Relaxed structures from a DFT study of a free-standing (100) film of 6 cation layers cut from monoclinic (P21/c) Hf0.5Zr0.5O2; Hf and Zr in alternate planes, with 1 HCl taken up on each face per 27 Å² cell

They can include metastable forms, forms that only their symmetry keeps from distorting, and reference structures, such as a clean host or a free molecule. Many lattices were held, and may come from another functional. Learned potentials proposed many of the starting structures, and made any amorphous part.

A film (2 Cl, 2 H, 6 Hf, 24 O and 6 Zr atoms), relaxed in r2SCAN+rVV10:
40
Lattice="5.2088 0 0 0 5.2685 0 0 0 30.7" pbc="T T F"
Cl 3.693 0.274 7.002
H 0.33 0.985 7.459
O 0.902 1.391 8.144
O 1.372 4.026 8.187
Zr 2.348 0.198 9.06
Hf 0.277 2.947 9.379
O 3.933 4.182 10.036
O 3.897 1.576 10.07
O 1.389 1.666 10.595
O 1.282 4.271 10.712
Zr 4.99 0.338 11.473
Hf 2.851 2.945 11.478
O 4.417 2.13 12.505
O 3.449 4.735 12.488
O 1.812 2.885 13.243
O 0.831 0.28 13.259
Hf 0.251 2.064 14.277
Zr 2.411 4.7 14.262
O 3.893 0.737 15.125
O 3.985 3.348 15.128
O 1.379 0.851 15.668
O 1.289 3.465 15.655
Hf 2.852 2.136 16.523
Zr 5.014 4.77 16.514
O 3.425 3.938 17.521
O 4.398 1.291 17.556
O 1.785 2.092 18.276
O 0.819 4.717 18.307
Hf 0.266 1.231 19.317
Zr 2.411 3.898 19.306
O 3.977 2.529 20.091
O 3.9 5.177 20.198
O 1.392 0.038 20.72
O 1.32 2.65 20.729
Zr 4.977 3.883 21.483
Hf 2.887 1.368 21.648
O 4.295 0.244 22.643
O 3.797 2.869 22.587
H 4.84 0.665 23.338
Cl 1.527 1.361 23.698

A film (2 Cl, 2 H, 6 Hf, 24 O and 6 Zr atoms), relaxed in r2SCAN+rVV10:
40
Lattice="5.2088 0 0 0 5.2685 0 0 0 30.6" pbc="T T F"
Cl 4.109 2.843 6.997
H 2.215 3.537 7.358
O 1.17 1.332 8.105
O 1.668 3.957 8.053
Hf 0.261 2.834 9.047
Zr 2.35 0.32 9.21
O 3.902 1.552 9.964
O 3.974 4.165 9.973
O 1.273 4.294 10.496
O 1.35 1.672 10.601
Zr 4.992 0.303 11.386
Hf 2.848 2.97 11.376
O 4.367 2.109 12.417
O 3.404 4.75 12.389
O 1.768 2.909 13.134
O 0.797 0.263 13.173
Hf 0.224 2.062 14.171
Zr 2.385 4.698 14.179
O 3.867 0.734 15.033
O 3.957 3.343 15.034
O 1.354 0.851 15.57
O 1.265 3.459 15.563
Hf 2.827 2.133 16.43
Zr 4.988 4.761 16.42
O 3.414 3.923 17.445
O 4.368 1.274 17.459
O 1.769 2.089 18.194
O 0.826 4.717 18.188
Hf 0.243 1.213 19.208
Zr 2.384 3.889 19.233
O 3.96 2.501 19.974
O 3.923 5.158 20.146
O 1.367 0.032 20.6
O 1.285 2.618 20.658
Hf 2.887 1.347 21.317
Zr 4.969 3.864 21.648
O 3.675 2.731 22.488
O 3.943 0.179 22.634
H 4.093 0.372 23.564
Cl 1.186 4.068 23.603

A film (2 Cl, 2 H, 6 Hf, 24 O and 6 Zr atoms), relaxed in r2SCAN+rVV10:
40
Lattice="5.2088 0 0 0 5.2685 0 0 0 30.6" pbc="T T F"
Cl 4.053 2.816 7.005
H 2.166 3.542 7.355
O 1.618 3.97 8.043
O 1.135 1.345 8.102
Hf 0.221 2.839 9.045
Zr 2.31 0.327 9.206
O 3.861 1.556 9.967
O 3.933 4.17 9.969
O 1.234 4.299 10.493
O 1.309 1.677 10.598
Zr 4.954 0.307 11.385
Hf 2.809 2.974 11.374
O 4.327 2.112 12.418
O 3.366 4.753 12.388
O 1.728 2.913 13.133
O 0.76 0.267 13.172
Hf 0.185 2.066 14.17
Zr 2.347 4.699 14.178
O 3.829 0.736 15.036
O 3.919 3.347 15.03
O 1.315 0.851 15.569
O 1.225 3.462 15.563
Hf 2.789 2.132 16.429
Zr 4.952 4.768 16.421
O 3.364 3.931 17.428
O 4.333 1.285 17.466
O 1.722 2.086 18.181
O 0.76 4.713 18.212
Hf 0.204 1.224 19.225
Zr 2.349 3.891 19.214
O 3.914 2.521 20
O 3.838 5.168 20.107
O 1.328 0.029 20.629
O 1.257 2.642 20.633
Zr 4.914 3.872 21.393
Hf 2.825 1.359 21.554
O 3.739 2.854 22.496
O 4.223 0.228 22.557
H 4.771 0.657 23.245
Cl 1.449 1.38 23.595
